Relaxed structures from a DFT study of the aqueous equilibrium [MoO2(OH)2(H2O)] + C2H5NO2 ⇌ [MoO2(C2H4NO2)(OH)(H2O)] + H2O; ligand, in any protonation state: acetohydroxamate

They can include metastable forms and fragments. Learned potentials proposed many of the starting structures.

A dissolved species (2 C, 7 H, 1 Mo, 1 N and 6 O atoms, singlet), relaxed in B3LYP-D4 in a continuum of water:
17
pbc="F F F"
Mo 0.009 0.959 1.627
C -1.105 -0.681 -2.343
C -0.541 0.001 -1.147
O -0.954 -0.224 0.037
N 0.431 0.883 -1.267
O 0.921 1.442 -0.132
H -0.963 -1.767 -2.231
H -2.186 -0.482 -2.391
H -0.622 -0.338 -3.268
O -1.228 2.129 1.689
O -0.762 -0.317 2.82
O 1.334 1.646 2.461
O 1.497 -0.951 1.395
H 0.888 1.153 -2.139
H -0.216 -1.085 3.057
H 1.146 -1.661 0.833
H 2.349 -0.708 0.997

A dissolved species (2 C, 5 H, 1 Mo, 1 N and 5 O atoms, singlet), relaxed in B3LYP-D4 in a continuum of water:
14
pbc="F F F"
Mo 0.232 2.033 0.284
C -0.144 -2.347 -0.105
C -0.234 -0.865 -0.159
O 0.601 -0.096 0.428
N -1.189 -0.256 -0.828
O -1.139 1.098 -0.87
H -0.182 -2.67 0.947
H -0.957 -2.819 -0.671
H 0.828 -2.654 -0.521
O 2.098 2.095 0.616
O -0.561 2.335 1.759
O 0.071 3.428 -0.683
H -1.918 -0.702 -1.388
H 2.494 1.418 1.192

A dissolved species (2 C, 7 H, 1 Mo, 1 N and 6 O atoms, singlet), relaxed in B3LYP-D4 in a continuum of water:
17
pbc="F F F"
Mo 1.751 -0.145 -0.754
C -2.461 -0.725 0.521
C -1.148 -0.348 -0.068
O -0.046 -0.859 0.313
N -1.073 0.553 -1.03
O 0.156 0.878 -1.499
H -3.288 -0.178 0.051
H -2.61 -1.808 0.394
H -2.439 -0.509 1.601
O 1.779 -1.46 -1.839
O 2.689 -0.867 0.74
O 1.426 1.57 0.971
O 2.837 1.007 -1.397
H -1.86 1.071 -1.423
H 0.923 2.336 0.649
H 2.44 -1.759 1.038
H 0.922 1.242 1.733

A dissolved species (2 C, 7 H, 1 Mo, 1 N and 6 O atoms, singlet), relaxed in B3LYP-D4 in a continuum of water:
17
pbc="F F F"
Mo 0.063 0.883 1.692
C -0.956 -0.606 -2.363
C -0.421 0.025 -1.126
O -0.88 -0.231 0.034
N 0.572 0.891 -1.185
O 1.038 1.4 -0.018
H -0.844 -1.698 -2.279
H -2.03 -0.379 -2.443
H -0.432 -0.248 -3.259
O -1.131 2.099 1.715
O -0.738 -0.455 2.789
O 1.347 1.475 2.65
O 1.57 -1.03 1.402
H 1.063 1.178 -2.033
H -1.667 -0.683 2.616
H 2.319 -0.831 0.816
H 1.127 -1.791 0.993

A dissolved species with 12 outer waters (2 C, 31 H, 1 Mo, 1 N and 18 O atoms, singlet), relaxed in B3LYP-D4 in a continuum of water:
53
pbc="F F F"
Mo 1.305 -0.175 -1.053
C -3.113 -0.397 -0.381
C -1.708 -0.232 -0.84
O -0.731 -0.866 -0.309
N -1.419 0.588 -1.828
O -0.12 0.721 -2.187
H -3.804 0.222 -0.968
H -3.393 -1.457 -0.474
H -3.174 -0.121 0.682
O 1.485 -1.647 -1.899
O 1.949 -0.71 0.637
O 0.59 1.574 0.275
O 2.517 0.857 -1.699
H -2.035 1.333 -2.21
H 0.188 2.383 -0.114
H 1.919 -1.699 0.869
H 0.327 1.515 1.225
O -0.556 -3.634 -0.208
H -0.743 -2.67 -0.212
H -1.267 -4.031 0.318
O -0.175 3.866 -1.034
H 0.798 3.921 -1.237
H -0.368 4.643 -0.487
O 0.002 1.336 2.929
H -0.459 0.462 2.902
H -0.625 1.962 3.319
O 3.431 3.485 1.26
H 3.195 2.633 1.708
H 3.089 4.176 1.847
O 2.802 1.108 2.546
H 1.907 1.288 2.899
H 2.614 0.437 1.85
O 0.794 -2.794 3.74
H 0.076 -2.232 3.36
H 0.338 -3.544 4.151
O 1.815 -3.247 1.23
H 1.509 -3.197 2.168
H 1.012 -3.509 0.726
O -2.252 3.073 -2.724
H -1.531 3.45 -2.168
H -3.065 3.491 -2.402
O -1.033 -1.146 2.493
H -0.93 -1.132 1.517
H -1.977 -1.3 2.649
O -0.718 -4.194 -2.912
H -1.415 -4.854 -3.042
H -0.68 -4.052 -1.936
O 2.516 3.675 -1.363
H 2.545 2.728 -1.612
H 2.828 3.664 -0.426
O -1.338 -1.838 -4.238
H -1.791 -1.259 -3.607
H -1.135 -2.657 -3.726

A dissolved species with 12 outer waters (2 C, 31 H, 1 Mo, 1 N and 18 O atoms, singlet), relaxed in B3LYP-D4 in a continuum of water:
53
pbc="F F F"
Mo 1.405 -0.121 -0.275
C -2.548 -1.828 0.869
C -1.349 -1.189 0.26
O -0.16 -1.422 0.667
N -1.48 -0.342 -0.737
O -0.352 0.228 -1.221
H -3.472 -1.495 0.38
H -2.454 -2.921 0.779
H -2.58 -1.576 1.94
O 1.936 -1.45 -1.24
O 2.4 -0.401 1.267
O 0.359 1.335 1.195
O 2.1 1.277 -1.008
H -2.36 0.097 -1.073
H -0.391 1.884 0.844
H 2.58 -1.318 1.68
H 0.082 0.97 2.074
O 2.802 -2.73 2.327
H 1.933 -2.796 2.78
H 2.71 -3.297 1.518
O 0.192 -2.367 3.194
H -0.456 -3.035 3.463
H -0.005 -2.165 2.249
O 2.486 -4.006 -0.064
H 1.573 -4.379 -0.066
H 2.387 -3.164 -0.551
O 2.96 3.569 0.393
H 2.653 2.752 -0.055
H 2.503 3.56 1.249
O -0.128 -3.054 -2.389
H 0.577 -2.455 -2.068
H -0.902 -2.483 -2.507
O -0.185 -4.797 -0.252
H -0.667 -4.386 0.481
H -0.293 -4.17 -1.008
O -1.869 2.649 -3.604
H -1.048 2.889 -3.111
H -1.579 2.039 -4.299
O 1.861 5.43 -1.324
H 2.287 4.859 -0.638
H 1.382 6.11 -0.826
O -1.513 2.963 0.079
H -0.911 3.165 -0.677
H -2.261 2.493 -0.341
O 0.28 3.289 -2.02
H 0.902 2.576 -1.775
H 0.784 4.125 -1.87
O -3.327 1.493 -1.621
H -2.887 1.892 -2.417
H -4.279 1.513 -1.794
O -0.286 0.344 3.648
H -0.176 -0.634 3.611
H -1.217 0.483 3.882
